Relaxed structures from a DFT study of P on Ir's site at the 1/2⟨110⟩ edge dislocation in Ir (Fm-3m)

They can include metastable forms and reference structures, such as a clean host or a free molecule. Learned potentials proposed many of the starting structures, and made any amorphous part.

The defect in the dipole's cell (Ir743P), relaxed in PBEsol with the first 504 atoms held:
744
Lattice="42.242 0 0 0.0701 26.5451 2.3458 0 0 9.383" pbc="T T T"
Ir 19.674 1.133 0.743
Ir 2.668 1.22 0.73
Ir 16.853 1.278 0.72
Ir 5.489 1.352 0.706
Ir 8.315 1.439 0.677
Ir 11.181 1.449 0.669
Ir 14.026 1.4 0.69
Ir 28.224 7.383 0.734
Ir 30.926 7.353 0.733
Ir 33.63 7.372 0.733
Ir 36.332 7.435 0.734
Ir 25.526 7.457 0.736
Ir 39.026 7.532 0.736
Ir 22.84 7.565 0.741
Ir 41.702 7.654 0.747
Ir 42.103 1.085 0.75
Ir 20.177 7.7 0.76
Ir 2.107 7.796 0.775
Ir 17.555 7.863 0.803
Ir 4.707 7.96 0.83
Ir 7.276 8.044 0.896
Ir 9.841 8.022 0.949
Ir 12.414 8.031 0.931
Ir 14.977 8.009 0.867
Ir 6.8 3.602 1.431
Ir 9.733 3.622 1.377
Ir 12.665 3.618 1.392
Ir 23.969 3.109 1.533
Ir 37.836 3.08 1.538
Ir 21.181 3.238 1.515
Ir 40.616 3.198 1.523
Ir 1.162 3.329 1.503
Ir 18.383 3.382 1.49
Ir 3.962 3.468 1.474
Ir 15.565 3.534 1.456
Ir 26.924 9.634 1.507
Ir 29.598 9.582 1.502
Ir 32.273 9.576 1.502
Ir 34.949 9.616 1.505
Ir 24.257 9.728 1.515
Ir 37.622 9.698 1.511
Ir 40.283 9.813 1.522
Ir 0.686 9.95 1.541
Ir 21.604 9.854 1.529
Ir 18.97 10.005 1.554
Ir 3.313 10.1 1.57
Ir 5.931 10.223 1.606
Ir 13.737 10.248 1.623
Ir 16.351 10.158 1.589
Ir 8.541 10.271 1.633
Ir 11.137 10.272 1.638
Ir 0.492 16.664 1.564
Ir 19.172 16.71 1.567
Ir 3.149 16.787 1.577
Ir 16.514 16.827 1.579
Ir 5.818 16.881 1.584
Ir 8.494 16.936 1.588
Ir 11.169 16.945 1.59
Ir 13.844 16.908 1.586
Ir 8.284 5.759 2.011
Ir 11.192 5.761 1.983
Ir 14.15 5.728 2.069
Ir 17.116 5.632 2.23
Ir 5.264 5.703 2.182
Ir 25.435 5.249 2.306
Ir 28.178 5.171 2.312
Ir 33.652 5.159 2.313
Ir 36.393 5.227 2.308
Ir 39.138 5.327 2.3
Ir 22.684 5.359 2.296
Ir 41.892 5.447 2.288
Ir 19.923 5.49 2.277
Ir 2.424 5.579 2.26
Ir 22.99 12.017 2.301
Ir 38.904 11.98 2.296
Ir 41.544 12.115 2.315
Ir 20.355 12.164 2.323
Ir 1.937 12.261 2.339
Ir 21.048 25.434 2.341
Ir 40.864 25.39 2.347
Ir 1.424 25.523 2.329
Ir 4.221 25.648 2.309
Ir 18.241 25.573 2.321
Ir 7.017 25.749 2.291
Ir 15.44 25.696 2.301
Ir 9.823 25.798 2.282
Ir 12.638 25.779 2.285
Ir 17.726 12.317 2.352
Ir 4.569 12.395 2.368
Ir 15.094 12.433 2.383
Ir 7.204 12.476 2.398
Ir 9.835 12.503 2.415
Ir 12.462 12.49 2.409
Ir 1.739 18.95 2.353
Ir 17.926 18.993 2.353
Ir 4.428 19.056 2.357
Ir 7.128 19.131 2.358
Ir 15.235 19.091 2.356
Ir 9.832 19.166 2.358
Ir 12.534 19.152 2.358
Ir 6.901 1.404 3.036
Ir 12.611 1.437 3.022
Ir 9.741 1.451 3.015
Ir 40.702 1.019 3.105
Ir 21.08 1.062 3.099
Ir 1.263 1.153 3.086
Ir 18.266 1.205 3.077
Ir 4.078 1.289 3.065
Ir 15.44 1.345 3.052
Ir 26.874 7.415 3.08
Ir 29.575 7.362 3.079
Ir 32.278 7.357 3.079
Ir 34.981 7.399 3.079
Ir 24.181 7.507 3.083
Ir 37.68 7.48 3.08
Ir 21.505 7.63 3.094
Ir 40.367 7.59 3.086
Ir 0.788 7.722 3.104
Ir 18.86 7.777 3.123
Ir 3.413 7.877 3.145
Ir 21.742 14.33 3.109
Ir 40.161 14.284 3.102
Ir 0.554 14.429 3.126
Ir 19.109 14.479 3.132
Ir 3.196 14.561 3.144
Ir 16.465 14.604 3.149
Ir 0.226 21.094 3.146
Ir 19.435 21.139 3.143
Ir 2.979 21.211 3.135
Ir 5.723 21.307 3.128
Ir 13.938 21.339 3.125
Ir 16.682 21.254 3.132
Ir 8.463 21.368 3.123
Ir 11.2 21.38 3.123
Ir 16.264 7.949 3.179
Ir 5.994 8.019 3.209
Ir 13.695 8.034 3.247
Ir 5.849 14.661 3.157
Ir 8.505 14.715 3.168
Ir 11.159 14.723 3.171
Ir 13.813 14.687 3.163
Ir 8.557 8.041 3.273
Ir 11.129 8.018 3.297
Ir 8.262 3.624 3.741
Ir 11.193 3.619 3.722
Ir 19.783 3.308 3.849
Ir 2.56 3.398 3.836
Ir 5.374 3.54 3.803
Ir 16.979 3.456 3.82
Ir 14.134 3.597 3.773
Ir 28.261 9.602 3.85
Ir 30.936 9.573 3.847
Ir 33.611 9.59 3.849
Ir 39.225 3.137 3.877
Ir 22.576 3.172 3.871
Ir 42.009 3.262 3.859
Ir 25.59 9.676 3.856
Ir 36.286 9.652 3.853
Ir 22.928 9.787 3.867
Ir 38.954 9.752 3.861
Ir 20.285 9.927 3.886
Ir 41.608 9.879 3.876
Ir 2.001 10.024 3.9
Ir 17.659 10.085 3.916
Ir 4.623 10.17 3.934
Ir 20.495 16.641 3.904
Ir 41.413 16.594 3.9
Ir 1.818 16.728 3.917
Ir 4.482 16.838 3.927
Ir 17.845 16.773 3.92
Ir 7.156 16.914 3.933
Ir 9.832 16.946 3.935
Ir 12.507 16.933 3.934
Ir 15.18 16.873 3.929
Ir 1.507 23.342 3.911
Ir 18.154 23.39 3.906
Ir 4.286 23.459 3.897
Ir 7.058 23.548 3.886
Ir 15.374 23.501 3.892
Ir 9.83 23.593 3.882
Ir 12.601 23.575 3.884
Ir 15.043 10.213 3.953
Ir 7.238 10.257 3.968
Ir 9.84 10.274 3.984
Ir 12.435 10.265 3.979
Ir 9.744 5.763 4.33
Ir 6.777 5.737 4.43
Ir 12.648 5.752 4.35
Ir 15.676 5.691 4.517
Ir 24.061 5.301 4.647
Ir 37.765 5.274 4.65
Ir 21.305 5.423 4.634
Ir 40.514 5.385 4.641
Ir 1.031 5.513 4.623
Ir 3.833 5.646 4.58
Ir 18.526 5.561 4.604
Ir 37.58 11.921 4.634
Ir 24.311 11.953 4.638
Ir 5.619 25.703 4.646
Ir 14.04 25.745 4.637
Ir 8.418 25.781 4.63
Ir 11.232 25.798 4.628
Ir 29.547 5.148 4.66
Ir 32.284 5.142 4.66
Ir 26.807 5.205 4.655
Ir 35.022 5.188 4.657
Ir 40.225 12.045 4.651
Ir 21.671 12.089 4.657
Ir 0.62 12.187 4.672
Ir 19.04 12.241 4.683
Ir 3.253 12.332 4.699
Ir 5.886 12.443 4.729
Ir 16.41 12.382 4.713
Ir 13.778 12.468 4.744
Ir 0.401 18.888 4.692
Ir 19.265 18.933 4.693
Ir 3.081 19.006 4.701
Ir 16.582 19.046 4.701
Ir 5.777 19.098 4.703
Ir 13.885 19.127 4.703
Ir 8.48 19.154 4.704
Ir 11.183 19.165 4.704
Ir 19.644 25.504 4.677
Ir 42.266 25.457 4.684
Ir 2.823 25.587 4.665
Ir 16.84 25.638 4.656
Ir 8.52 12.495 4.755
Ir 11.148 12.501 4.761
Ir 19.675 1.132 5.434
Ir 42.103 1.085 5.442
Ir 2.668 1.22 5.422
Ir 16.853 1.279 5.411
Ir 5.489 1.353 5.398
Ir 8.315 1.439 5.369
Ir 11.181 1.449 5.36
Ir 14.027 1.4 5.381
Ir 28.224 7.383 5.425
Ir 30.926 7.353 5.424
Ir 33.63 7.372 5.425
Ir 36.332 7.435 5.425
Ir 25.526 7.457 5.427
Ir 39.026 7.532 5.428
Ir 22.84 7.565 5.433
Ir 41.702 7.653 5.439
Ir 20.177 7.7 5.451
Ir 2.107 7.796 5.467
Ir 17.555 7.863 5.494
Ir 4.706 7.96 5.521
Ir 20.427 14.406 5.467
Ir 41.478 14.357 5.46
Ir 1.874 14.498 5.481
Ir 17.789 14.546 5.487
Ir 4.521 14.617 5.497
Ir 7.177 14.694 5.509
Ir 9.832 14.725 5.517
Ir 12.485 14.711 5.514
Ir 15.139 14.652 5.502
Ir 1.604 21.155 5.486
Ir 18.057 21.2 5.483
Ir 4.352 21.263 5.477
Ir 7.094 21.343 5.471
Ir 15.309 21.3 5.474
Ir 9.832 21.38 5.468
Ir 12.568 21.366 5.469
Ir 7.276 8.044 5.588
Ir 9.841 8.022 5.641
Ir 12.414 8.031 5.622
Ir 14.977 8.009 5.559
Ir 15.564 3.534 6.148
Ir 6.8 3.602 6.122
Ir 9.733 3.622 6.068
Ir 12.665 3.618 6.084
Ir 23.969 3.109 6.225
Ir 37.836 3.08 6.229
Ir 21.181 3.238 6.207
Ir 40.616 3.198 6.214
Ir 1.162 3.329 6.194
Ir 18.384 3.381 6.181
Ir 3.962 3.468 6.166
Ir 26.924 9.634 6.198
Ir 29.598 9.582 6.194
Ir 32.273 9.576 6.193
Ir 34.949 9.616 6.197
Ir 24.257 9.728 6.206
Ir 37.622 9.698 6.203
Ir 40.283 9.813 6.213
Ir 0.686 9.95 6.232
Ir 21.604 9.854 6.221
Ir 18.97 10.005 6.245
Ir 2.897 23.403 6.249
Ir 16.763 23.449 6.244
Ir 5.673 23.508 6.236
Ir 13.988 23.544 6.232
Ir 8.444 23.577 6.229
Ir 11.215 23.592 6.228
Ir 3.313 10.1 6.262
Ir 5.931 10.223 6.298
Ir 13.737 10.248 6.314
Ir 16.351 10.158 6.28
Ir 8.541 10.271 6.324
Ir 11.137 10.272 6.33
Ir 0.492 16.664 6.256
Ir 19.172 16.71 6.259
Ir 3.149 16.787 6.269
Ir 16.514 16.827 6.271
Ir 5.818 16.881 6.276
Ir 8.494 16.936 6.28
Ir 11.169 16.945 6.281
Ir 13.844 16.908 6.277
Ir 0.115 23.28 6.266
Ir 19.548 23.326 6.261
Ir 8.284 5.759 6.702
Ir 11.192 5.761 6.675
Ir 14.15 5.728 6.76
Ir 17.116 5.632 6.922
Ir 5.264 5.703 6.873
Ir 25.435 5.249 6.998
Ir 28.178 5.17 7.004
Ir 33.652 5.159 7.005
Ir 36.393 5.227 7
Ir 39.138 5.327 6.992
Ir 22.684 5.359 6.987
Ir 41.892 5.447 6.98
Ir 19.923 5.49 6.968
Ir 2.424 5.579 6.952
Ir 22.99 12.017 6.993
Ir 38.904 11.98 6.988
Ir 41.544 12.115 7.006
Ir 20.355 12.164 7.015
Ir 1.936 12.261 7.031
Ir 17.726 12.317 7.043
Ir 1.739 18.95 7.044
Ir 17.926 18.993 7.044
Ir 4.428 19.056 7.048
Ir 7.128 19.131 7.049
Ir 15.235 19.091 7.048
Ir 9.832 19.166 7.05
Ir 12.534 19.152 7.049
Ir 21.048 25.434 7.033
Ir 40.864 25.39 7.039
Ir 1.424 25.523 7.02
Ir 4.221 25.648 7.001
Ir 18.241 25.573 7.013
Ir 7.017 25.749 6.983
Ir 15.441 25.696 6.992
Ir 9.823 25.798 6.973
Ir 12.638 25.779 6.977
Ir 4.569 12.395 7.059
Ir 15.094 12.433 7.075
Ir 7.204 12.476 7.089
Ir 9.835 12.503 7.106
Ir 12.462 12.49 7.101
Ir 15.44 1.345 7.743
Ir 6.901 1.405 7.728
Ir 12.611 1.437 7.714
Ir 9.741 1.451 7.706
Ir 40.702 1.019 7.797
Ir 21.08 1.062 7.791
Ir 1.264 1.153 7.778
Ir 18.266 1.205 7.769
Ir 4.078 1.289 7.756
Ir 26.874 7.415 7.772
Ir 29.575 7.362 7.77
Ir 32.278 7.357 7.77
Ir 34.981 7.399 7.771
Ir 24.181 7.507 7.775
Ir 37.68 7.48 7.772
Ir 21.505 7.63 7.786
Ir 40.367 7.59 7.777
Ir 0.788 7.722 7.796
Ir 18.86 7.777 7.815
Ir 3.413 7.877 7.837
Ir 21.742 14.33 7.801
Ir 40.161 14.284 7.794
Ir 0.554 14.429 7.817
Ir 19.109 14.479 7.824
Ir 3.196 14.561 7.835
Ir 16.465 14.604 7.841
Ir 5.849 14.661 7.849
Ir 0.226 21.094 7.838
Ir 19.435 21.139 7.835
Ir 2.979 21.211 7.827
Ir 5.723 21.307 7.819
Ir 13.938 21.339 7.817
Ir 16.682 21.254 7.824
Ir 8.463 21.368 7.815
Ir 11.2 21.38 7.814
Ir 16.264 7.949 7.87
Ir 5.994 8.019 7.9
Ir 13.695 8.034 7.938
Ir 8.505 14.715 7.86
Ir 11.159 14.723 7.863
Ir 13.813 14.687 7.855
Ir 8.558 8.041 7.964
Ir 11.129 8.018 7.988
Ir 8.262 3.625 8.433
Ir 11.194 3.619 8.413
Ir 19.783 3.308 8.541
Ir 2.56 3.398 8.527
Ir 5.374 3.54 8.494
Ir 16.979 3.456 8.511
Ir 14.134 3.597 8.465
Ir 28.261 9.602 8.542
Ir 30.935 9.573 8.539
Ir 33.611 9.59 8.54
Ir 25.59 9.676 8.547
Ir 36.286 9.652 8.545
Ir 39.225 3.137 8.568
Ir 22.576 3.172 8.562
Ir 42.009 3.262 8.551
Ir 22.928 9.787 8.558
Ir 38.954 9.752 8.553
Ir 20.285 9.927 8.577
Ir 41.608 9.879 8.567
Ir 2.001 10.024 8.591
Ir 17.659 10.085 8.608
Ir 4.623 10.17 8.625
Ir 15.043 10.213 8.644
Ir 20.495 16.641 8.596
Ir 41.413 16.594 8.592
Ir 1.818 16.728 8.609
Ir 4.482 16.838 8.619
Ir 17.845 16.773 8.612
Ir 7.156 16.914 8.624
Ir 9.832 16.946 8.627
Ir 12.507 16.933 8.625
Ir 15.18 16.873 8.62
Ir 1.507 23.342 8.603
Ir 18.154 23.39 8.598
Ir 4.286 23.459 8.588
Ir 7.058 23.548 8.577
Ir 15.374 23.501 8.583
Ir 9.83 23.593 8.574
Ir 12.601 23.575 8.575
Ir 7.238 10.257 8.659
Ir 9.84 10.274 8.675
Ir 12.435 10.265 8.671
Ir 9.744 5.764 9.022
Ir 12.648 5.752 9.041
Ir 6.776 5.737 9.122
Ir 15.676 5.691 9.209
Ir 26.807 5.205 9.347
Ir 35.022 5.188 9.348
Ir 24.061 5.301 9.339
Ir 37.765 5.274 9.342
Ir 21.305 5.423 9.326
Ir 40.515 5.385 9.332
Ir 1.031 5.513 9.315
Ir 3.833 5.646 9.271
Ir 18.526 5.561 9.295
Ir 37.58 11.921 9.326
Ir 24.311 11.953 9.33
Ir 40.225 12.045 9.342
Ir 21.671 12.089 9.349
Ir 16.84 25.638 9.348
Ir 5.619 25.703 9.337
Ir 14.04 25.745 9.329
Ir 8.418 25.781 9.322
Ir 11.232 25.798 9.319
Ir 29.547 5.148 9.351
Ir 32.284 5.142 9.352
Ir 0.62 12.187 9.363
Ir 19.04 12.241 9.374
Ir 3.253 12.332 9.39
Ir 5.886 12.443 9.421
Ir 16.41 12.382 9.404
Ir 8.52 12.495 9.446
Ir 13.777 12.468 9.436
Ir 0.401 18.888 9.384
Ir 19.265 18.933 9.385
Ir 3.081 19.006 9.393
Ir 16.582 19.046 9.392
Ir 5.777 19.098 9.395
Ir 13.885 19.127 9.395
Ir 8.48 19.154 9.395
Ir 11.183 19.165 9.395
Ir 19.644 25.504 9.369
Ir 42.266 25.457 9.375
Ir 2.823 25.587 9.356
Ir 11.148 12.501 9.452
Ir 20.427 14.406 10.159
Ir 41.478 14.357 10.152
Ir 1.874 14.498 10.172
Ir 17.789 14.546 10.179
Ir 4.521 14.617 10.188
Ir 7.177 14.694 10.201
Ir 9.832 14.725 10.209
Ir 12.485 14.711 10.206
Ir 15.139 14.652 10.194
Ir 1.604 21.155 10.178
Ir 18.057 21.2 10.175
Ir 4.352 21.263 10.168
Ir 7.094 21.343 10.162
Ir 15.309 21.3 10.166
Ir 9.832 21.38 10.16
Ir 12.568 21.366 10.161
Ir 2.897 23.403 10.941
Ir 16.763 23.449 10.936
Ir 5.673 23.508 10.928
Ir 13.988 23.544 10.924
Ir 8.444 23.577 10.92
Ir 11.215 23.592 10.92
Ir 0.115 23.28 10.957
Ir 19.548 23.326 10.952
Ir 30.899 0.632 0.751
Ir 28.111 0.718 0.75
Ir 33.686 0.705 0.752
Ir 25.276 0.876 0.761
Ir 36.518 0.851 0.764
Ir 22.473 1.005 0.757
Ir 39.313 0.968 0.762
Ir 29.53 2.906 1.529
Ir 32.282 2.899 1.53
Ir 26.764 2.99 1.526
Ir 35.047 2.973 1.529
Ir 29.681 16.185 1.513
Ir 32.223 16.177 1.512
Ir 27.077 16.303 1.523
Ir 34.827 16.281 1.52
Ir 24.456 16.431 1.541
Ir 37.449 16.397 1.537
Ir 40.081 16.53 1.553
Ir 21.826 16.574 1.557
Ir 30.915 5.123 2.312
Ir 28.28 11.806 2.286
Ir 30.942 11.78 2.278
Ir 33.605 11.793 2.285
Ir 25.631 11.899 2.293
Ir 36.257 11.874 2.29
Ir 33.302 18.443 2.28
Ir 28.608 18.456 2.283
Ir 25.944 18.595 2.313
Ir 35.966 18.567 2.309
Ir 23.293 18.728 2.338
Ir 38.616 18.69 2.336
Ir 41.292 18.819 2.346
Ir 20.616 18.864 2.347
Ir 32.372 24.944 2.322
Ir 29.553 24.951 2.321
Ir 23.828 25.315 2.345
Ir 38.091 25.282 2.348
Ir 26.635 25.18 2.351
Ir 35.289 25.159 2.353
Ir 30.956 19.753 2.485
Ir 29.504 0.666 3.1
Ir 32.294 0.66 3.101
Ir 26.696 0.794 3.1
Ir 35.1 0.775 3.103
Ir 23.875 0.94 3.106
Ir 37.915 0.909 3.11
Ir 29.629 13.977 3.059
Ir 32.265 13.97 3.057
Ir 27.003 14.073 3.076
Ir 34.894 14.052 3.073
Ir 24.375 14.197 3.096
Ir 37.524 14.164 3.092
Ir 24.864 20.877 3.15
Ir 22.152 21.007 3.141
Ir 39.755 20.966 3.142
Ir 27.587 20.735 3.17
Ir 34.32 20.717 3.172
Ir 37.044 20.846 3.151
Ir 28.371 16.234 3.848
Ir 30.952 16.153 3.842
Ir 33.533 16.22 3.845
Ir 28.148 2.942 3.874
Ir 30.906 2.891 3.877
Ir 33.663 2.93 3.876
Ir 36.441 3.028 3.876
Ir 25.368 3.051 3.873
Ir 36.14 16.34 3.871
Ir 25.765 16.368 3.875
Ir 23.14 16.5 3.895
Ir 38.767 16.461 3.891
Ir 29.285 22.785 3.874
Ir 32.632 22.776 3.875
Ir 26.461 23.001 3.938
Ir 35.455 22.978 3.939
Ir 23.686 23.137 3.924
Ir 38.227 23.102 3.926
Ir 40.989 23.219 3.921
Ir 20.919 23.262 3.916
P 30.955 21.149 4.274
Ir 29.611 11.775 4.628
Ir 32.273 11.769 4.627
Ir 34.927 11.839 4.635
Ir 26.959 11.858 4.637
Ir 29.727 18.348 4.606
Ir 32.184 18.341 4.605
Ir 34.727 18.488 4.647
Ir 27.185 18.511 4.651
Ir 37.329 18.623 4.672
Ir 24.581 18.658 4.675
Ir 21.942 18.796 4.689
Ir 39.967 18.753 4.687
Ir 30.963 24.914 4.678
Ir 28.078 25.082 4.689
Ir 33.847 25.068 4.691
Ir 25.229 25.249 4.692
Ir 36.693 25.221 4.694
Ir 39.484 25.34 4.692
Ir 22.432 25.378 4.687
Ir 30.899 0.632 5.449
Ir 28.103 0.725 5.449
Ir 22.473 1.005 5.449
Ir 28.32 14.026 5.416
Ir 30.947 13.958 5.403
Ir 33.576 14.012 5.414
Ir 25.687 14.129 5.434
Ir 36.211 14.102 5.43
Ir 38.842 14.223 5.443
Ir 23.059 14.262 5.448
Ir 33.694 0.712 5.451
Ir 25.278 0.876 5.452
Ir 36.515 0.851 5.455
Ir 39.314 0.968 5.454
Ir 26.239 20.819 5.501
Ir 35.668 20.794 5.501
Ir 23.502 20.944 5.489
Ir 38.405 20.907 5.49
Ir 41.124 21.028 5.49
Ir 20.782 21.072 5.488
Ir 29.08 20.66 5.606
Ir 32.826 20.652 5.611
Ir 29.53 2.907 6.219
Ir 32.282 2.901 6.22
Ir 26.759 2.996 6.22
Ir 35.051 2.978 6.223
Ir 29.676 16.191 6.204
Ir 32.229 16.182 6.202
Ir 27.066 16.29 6.213
Ir 34.838 16.268 6.21
Ir 24.45 16.428 6.233
Ir 37.455 16.395 6.228
Ir 40.084 16.528 6.244
Ir 21.823 16.572 6.248
Ir 27.837 22.905 6.276
Ir 34.079 22.888 6.277
Ir 36.846 23.043 6.274
Ir 25.068 23.072 6.272
Ir 22.306 23.2 6.266
Ir 39.605 23.16 6.269
Ir 30.956 22.678 6.438
Ir 30.957 18.971 6.897
Ir 30.916 5.125 7.004
Ir 28.281 11.808 6.977
Ir 30.942 11.781 6.97
Ir 33.603 11.796 6.976
Ir 25.631 11.899 6.985
Ir 36.258 11.873 6.982
Ir 28.477 18.411 6.981
Ir 33.433 18.397 6.977
Ir 25.901 18.596 7.002
Ir 36.009 18.569 6.998
Ir 23.27 18.727 7.029
Ir 38.639 18.689 7.027
Ir 41.298 18.819 7.038
Ir 20.609 18.864 7.039
Ir 29.535 24.968 7.011
Ir 32.39 24.961 7.012
Ir 26.639 25.179 7.039
Ir 35.284 25.158 7.041
Ir 23.828 25.316 7.036
Ir 38.091 25.283 7.04
Ir 29.503 0.665 7.787
Ir 32.294 0.659 7.788
Ir 26.687 0.803 7.797
Ir 35.108 0.784 7.799
Ir 23.877 0.94 7.797
Ir 37.913 0.909 7.801
Ir 29.627 13.983 7.753
Ir 32.268 13.976 7.753
Ir 34.897 14.047 7.766
Ir 27 14.068 7.769
Ir 24.374 14.197 7.788
Ir 37.525 14.163 7.783
Ir 24.86 20.882 7.847
Ir 37.049 20.851 7.849
Ir 22.149 21.01 7.835
Ir 39.758 20.968 7.837
Ir 27.576 20.732 7.853
Ir 34.334 20.713 7.855
Ir 28.367 16.238 8.55
Ir 30.952 16.156 8.539
Ir 33.537 16.223 8.547
Ir 30.952 20.869 8.528
Ir 28.151 2.941 8.565
Ir 30.906 2.89 8.57
Ir 33.66 2.929 8.566
Ir 36.445 3.033 8.57
Ir 25.364 3.056 8.567
Ir 36.141 16.339 8.569
Ir 25.764 16.368 8.574
Ir 23.139 16.501 8.588
Ir 38.767 16.462 8.584
Ir 29.199 22.803 8.601
Ir 32.717 22.793 8.601
Ir 26.456 23.005 8.621
Ir 35.459 22.982 8.623
Ir 23.681 23.139 8.616
Ir 38.231 23.104 8.618
Ir 40.993 23.22 8.613
Ir 20.915 23.263 8.609
Ir 29.611 11.775 9.319
Ir 32.273 11.768 9.319
Ir 34.927 11.839 9.326
Ir 26.96 11.858 9.329
Ir 29.745 18.373 9.311
Ir 32.168 18.364 9.307
Ir 27.195 18.521 9.345
Ir 34.717 18.497 9.342
Ir 37.327 18.624 9.361
Ir 24.583 18.658 9.364
Ir 21.944 18.798 9.381
Ir 39.965 18.754 9.379
Ir 30.962 24.878 9.364
Ir 28.066 25.089 9.385
Ir 33.858 25.074 9.386
Ir 36.693 25.223 9.386
Ir 25.229 25.25 9.383
Ir 39.485 25.341 9.383
Ir 22.431 25.379 9.379
Ir 28.317 14.022 10.108
Ir 30.947 13.964 10.092
Ir 33.578 14.008 10.106
Ir 25.689 14.131 10.126
Ir 36.209 14.104 10.122
Ir 38.841 14.224 10.135
Ir 23.06 14.263 10.141
Ir 28.974 20.675 10.24
Ir 32.933 20.666 10.239
Ir 26.245 20.82 10.205
Ir 35.662 20.795 10.206
Ir 23.501 20.942 10.18
Ir 38.407 20.906 10.181
Ir 41.129 21.027 10.181
Ir 20.777 21.072 10.179
Ir 30.958 22.524 10.851
Ir 27.83 22.922 10.982
Ir 34.085 22.906 10.983
Ir 36.85 23.043 10.964
Ir 25.064 23.072 10.962
Ir 22.306 23.2 10.957
Ir 39.605 23.16 10.96
